Relaxed point defects in STeLa4O4 (P-3m1)

Each is one defect in a periodic cell, named by the atoms that it adds and removes. Nearby atoms may have rearranged, and its site needn't be the most stable one. Unless it was free, the lattice is the bulk crystal's, which may come from another functional.

La in place of one Te atom (La29O28S7Te6, charge +4, atomic moments summing to 0.3 μB), loosely relaxed in r2SCAN:
70
Lattice="8.2142 7.1137 0 -2.0535 10.6705 0 0 0 14.5295" pbc="T T T"
S 2.02 3.605 0.045
S -0.019 7.106 0.019
S 4.056 7.122 0.036
S 8.173 7.15 0.019
S 6.094 10.65 0.013
S 2.025 10.694 0.003
S 4.04 14.262 0.004
La 6.149 5.999 1.812
La 0.002 9.493 1.846
La 6.1 12.944 1.812
La -0.033 2.415 1.884
La 3.991 9.512 1.902
La 2.055 13.099 1.909
La 2.016 5.953 1.972
O 6.085 15.355 2.435
O -0.017 4.76 2.542
O 6.052 8.298 2.544
O -0.019 11.875 2.483
O 3.997 11.887 2.545
O 1.992 8.283 2.569
O 4.281 4.891 2.753
O 6.083 12.876 4.235
O -0.029 2.43 4.296
O -0.034 9.464 4.299
O 3.963 9.574 4.316
O 1.935 13.078 4.327
O 2 5.911 4.396
La 6.292 15.146 4.632
La -0.05 11.887 4.751
La -0.05 4.727 4.942
La 6.058 8.555 4.851
La 3.993 11.876 4.932
O 7.175 6.525 4.973
La 2.024 8.316 4.961
La 3.927 4.71 5.062
La 6.094 17.088 7.025
Te 4.197 14.381 7.21
Te 1.928 3.472 7.268
Te 4.289 7.13 7.284
Te -0.092 7.253 7.291
Te 6.131 10.628 7.331
Te 1.729 10.713 7.289
O 7.958 7.241 8.959
La 2.004 5.979 9.622
La 3.888 9.578 9.555
La 6.128 13.015 9.642
La 1.997 13.086 9.638
La 0.031 2.396 9.66
La 6.075 5.847 9.794
La -0.127 9.559 9.827
O -0.007 4.81 10.224
O 4.015 4.75 10.243
O 1.957 8.351 10.233
O 4.013 11.882 10.179
O 0.029 11.934 10.31
O 6.083 15.334 10.298
O 4.11 9.47 11.919
O -0.125 2.364 11.987
O 2.009 5.967 11.99
O 6.097 6.006 12.046
O 6.106 13.01 12.025
O 2.025 13.079 12.025
O -0.065 9.513 12.086
La -0.047 4.78 12.619
La 2.023 8.294 12.635
La 4.05 11.873 12.601
La 4.015 4.752 12.659
La 6.091 8.344 12.738
La -0.027 11.911 12.683
La 6.116 15.381 12.693

La in place of one Te atom (La29O28S7Te6, charge -2, atomic moments summing to 1.5 μB), relaxed in r2SCAN:
70
Lattice="8.2142 7.1137 0 -2.0535 10.6705 0 0 0 14.5295" pbc="T T T"
S 6.16 10.677 -0.001
La 0.02 2.406 1.861
La 2.059 5.875 1.941
La 6.15 5.906 1.871
La 0.022 9.434 1.855
La 4.085 9.488 1.893
La 6.141 13.017 1.911
La 2.045 13.067 1.905
O 0.004 11.783 2.394
O -0.046 4.814 2.5
O 4.143 4.769 2.503
O 2.096 8.278 2.497
O 6.117 8.276 2.45
O 4.12 11.835 2.523
O 6.156 15.392 2.488
O -0.14 2.422 4.189
O 0.065 9.39 4.197
O 6.11 5.857 4.251
O 2.055 6.007 4.339
O 4.079 9.503 4.29
O 2.19 12.994 4.282
O 6.153 12.994 4.304
La -0.033 11.922 4.695
La 6.16 8.241 4.773
La 6.164 15.473 4.823
La 0.032 4.724 4.875
La 4.043 4.677 4.891
La 2.055 8.318 4.908
La 4.138 11.842 4.922
La 0.39 0.586 7.257
Te 1.971 3.443 7.264
Te 4.201 7.073 7.256
Te -0.062 7.202 7.267
Te 6.268 10.459 7.283
Te 1.837 10.709 7.256
Te 4.146 14.302 7.259
La 2.05 5.855 9.621
La 4.074 9.466 9.613
La 6.14 13.015 9.597
La 2.008 13.083 9.641
La 6.232 5.982 9.691
La 0.064 2.361 9.824
La -0.033 9.447 9.753
O 4.157 4.806 10.203
O -0.075 4.85 10.236
O 2.082 8.276 10.231
O 4.096 11.833 10.174
O 6.038 8.34 10.312
O 0.127 11.776 10.325
O 6.149 15.322 10.273
O 6.167 5.912 12.034
O 2.052 5.989 11.995
O 4.062 9.503 12.012
O 2.149 13.033 12.012
O 6.136 13.015 12.01
O -0.062 2.324 12.124
O -0.006 9.436 12.075
La 0.038 4.75 12.609
La 4.054 4.719 12.58
La 2.062 8.292 12.628
La 4.121 11.849 12.598
La 6.143 15.382 12.649
La 6.119 8.285 12.66
La 0.025 11.897 12.654
S 2.066 3.574 14.523
S 0.004 7.071 14.521
S 4.078 7.087 14.518
S 2.072 10.683 14.524
S 4.084 14.212 14.526
S 6.159 17.765 14.524
